Relaxed structures from a DFT study of atomic O adsorbed on amorphous Si3N4 with 4.3 NH2 and 4.3 NH per nm²

They can include metastable forms and reference structures, such as a clean host or a free molecule. Learned potentials proposed many of the starting structures, and made any amorphous part.

A slab (H28N46OSi31), relaxed in r2SCAN+rVV10 with the first 39 atoms held:
106
Lattice="10.7284 0 0 0.5929 10.8538 0 0 0 26" pbc="T T F"
H 2.188 4.547 5
H 5.754 2.33 5.18
H 10.494 4.261 5.169
H 3.997 7.335 5.398
H 6.981 8.052 5.417
H 3.483 2.948 5.589
H 6.258 10.457 5.727
H 5.228 4.859 5.786
Si 1.007 4.577 5.898
H 1.956 8.568 6.009
H 10.335 1.802 6.179
N 3.734 6.919 6.282
Si 5.192 1.868 6.478
N 3.711 2.662 6.536
N 8.811 6.255 6.483
H 2.967 10.382 6.474
N 5.474 0.144 6.553
H 8.732 0.884 6.606
H 11.187 8.916 6.608
N 0.959 6.191 6.706
Si 7.428 7.49 6.714
N 8.138 0.096 6.828
Si 4.791 5.75 6.882
Si 2.231 7.385 6.867
N 10.335 8.554 7.019
N 1.193 3.546 7.276
Si 10.277 6.88 7.401
N 3.258 10.443 7.433
Si 10.619 2.415 7.501
N 6.178 6.616 7.522
Si 6.697 0.455 7.707
N 6.376 2.136 7.84
Si 2.889 3.427 7.774
Si 9.291 9.658 7.783
Si 8.696 4.95 7.914
N 7.897 8.588 7.904
N 9.094 3.269 7.985
N 3.942 4.813 8.137
N 2.371 7.853 8.543
Si 2.243 0.796 8.616
N 0.523 1.116 8.583
Si 3.478 9.263 8.628
Si 7.5 3.029 8.834
N 9.801 5.972 8.791
N 7.271 4.737 8.882
N 3.058 2.265 9.004
N 4.982 8.649 8.978
Si 6.638 8.92 9.024
Si 6.408 6.184 9.202
N 7.11 10.535 9.329
N 9.682 10.463 9.344
Si 3.896 5.106 9.82
N 3.387 10.554 9.811
Si 10.534 0.244 9.972
Si 1.961 7.094 10.112
N 6.987 7.58 10.083
N 4.998 6.283 10.227
N 2.277 5.37 10.276
N 7.804 2.468 10.452
Si 10.043 5.761 10.455
Si 8.407 10.34 10.504
Si 3.643 2.464 10.627
N 4.615 3.81 10.597
Si 4.741 7.949 10.587
N 10.537 4.135 10.826
N 11.107 7.091 10.78
N 0.906 9.695 10.901
N 3.071 8.013 11.102
N 4.757 1.286 11.206
Si 4.396 10.725 11.237
N 10.499 1.388 11.281
Si 9.452 2.797 11.277
N 8.849 8.853 11.338
Si 1.461 4.288 11.421
Si 6.463 1.793 11.528
H 5.079 4.032 11.473
N 8.708 6.027 11.494
Si 7.852 7.485 11.533
Si 10.508 8.546 11.492
N 2.228 2.721 11.614
N 5.288 9.298 11.556
N 7.398 0.41 11.891
Si 2.252 9.344 11.915
Si 1.29 1.401 12.25
H 8.604 5.347 12.239
N 2.411 0.007 12.317
H 5.7 9.12 12.465
H 7.856 10.688 12.71
N 6.201 2.902 12.806
N 9.034 3.234 12.91
N 1.466 5.021 12.977
N 6.961 7.553 13.021
H 1.672 6.006 13.077
H 6.966 3.445 13.18
N 10.849 8.634 13.22
H 6.404 6.744 13.265
O 1.601 8.614 13.271
H 5.438 2.753 13.446
H 9.861 3.581 13.391
H 8.666 2.468 13.462
H 1.806 4.481 13.757
H 7.504 7.83 13.828
H 10.602 7.807 13.759
N 0.78 1.729 13.863
H 10.646 1.265 14.117
H 1.476 1.485 14.556

A slab (H28N46OSi31), relaxed in r2SCAN+rVV10 with the first 39 atoms held:
106
Lattice="10.7284 0 0 0.5929 10.8538 0 0 0 26" pbc="T T F"
H 2.188 4.547 5
H 5.754 2.33 5.18
H 10.494 4.261 5.169
H 3.997 7.335 5.398
H 6.981 8.052 5.417
H 3.483 2.948 5.589
H 6.258 10.457 5.727
H 5.228 4.859 5.786
Si 1.007 4.577 5.898
H 1.956 8.568 6.009
H 10.335 1.802 6.179
N 3.734 6.919 6.282
Si 5.192 1.868 6.478
N 3.711 2.662 6.536
N 8.811 6.255 6.483
H 2.967 10.382 6.474
N 5.474 0.144 6.553
H 8.732 0.884 6.606
H 11.187 8.916 6.608
N 0.959 6.191 6.706
Si 7.428 7.49 6.714
N 8.138 0.096 6.828
Si 4.791 5.75 6.882
Si 2.231 7.385 6.867
N 10.335 8.554 7.019
N 1.193 3.546 7.276
Si 10.277 6.88 7.401
N 3.258 10.443 7.433
Si 10.619 2.415 7.501
N 6.178 6.616 7.522
Si 6.697 0.455 7.707
N 6.376 2.136 7.84
Si 2.889 3.427 7.774
Si 9.291 9.658 7.783
Si 8.696 4.95 7.914
N 7.897 8.588 7.904
N 9.094 3.269 7.985
N 3.942 4.813 8.137
N 2.371 7.853 8.543
Si 2.253 0.795 8.606
N 0.53 1.135 8.557
Si 3.503 9.254 8.652
Si 7.494 3.034 8.831
N 9.794 5.974 8.799
N 7.276 4.745 8.89
N 3.06 2.266 8.998
Si 6.623 8.929 9.035
N 4.984 8.639 9.075
Si 6.399 6.194 9.194
N 7.109 10.54 9.341
N 9.649 10.505 9.326
Si 3.899 5.106 9.803
N 3.406 10.575 9.808
Si 10.53 0.265 9.899
Si 1.998 7.099 10.128
N 7.002 7.592 10.109
N 4.987 6.282 10.154
N 2.286 5.366 10.279
N 7.787 2.472 10.452
Si 10.052 5.767 10.461
Si 8.417 10.358 10.513
Si 3.635 2.474 10.617
N 4.615 3.81 10.586
N 0.973 9.687 10.627
N 10.524 4.134 10.845
N 0.395 7.077 10.777
Si 4.824 7.907 10.783
N 4.735 1.315 11.233
N 3.082 8.007 11.195
Si 4.371 10.756 11.237
N 10.478 1.365 11.264
Si 9.435 2.783 11.268
Si 1.466 4.285 11.407
N 8.947 8.879 11.41
Si 6.441 1.804 11.528
H 5.079 4.015 11.464
Si 7.926 7.522 11.507
Si 10.643 8.592 11.45
N 2.213 2.717 11.588
N 8.751 6.06 11.558
N 5.316 9.402 11.584
N 7.378 0.419 11.901
Si 2.165 9.381 11.851
Si 1.265 1.413 12.226
H 8.574 5.338 12.248
N 2.356 0.006 12.317
H 5.816 9.406 12.46
H 5.635 6.049 12.559
N 5.594 7.07 12.588
H 7.865 10.709 12.732
N 6.188 2.933 12.803
N 9.004 3.189 12.91
O 6.916 7.551 12.877
N 0.868 8.845 12.897
N 1.61 4.998 12.973
H 1.233 5.929 13.086
H 6.973 3.424 13.207
H 8.616 2.397 13.411
H 5.427 2.765 13.443
H 9.847 3.45 13.413
H 5.039 7.338 13.399
H 0.963 8.186 13.656
N 0.773 1.831 13.837
H 1.353 4.406 13.752
H 10.725 1.27 14.167
H 1.531 1.712 14.499
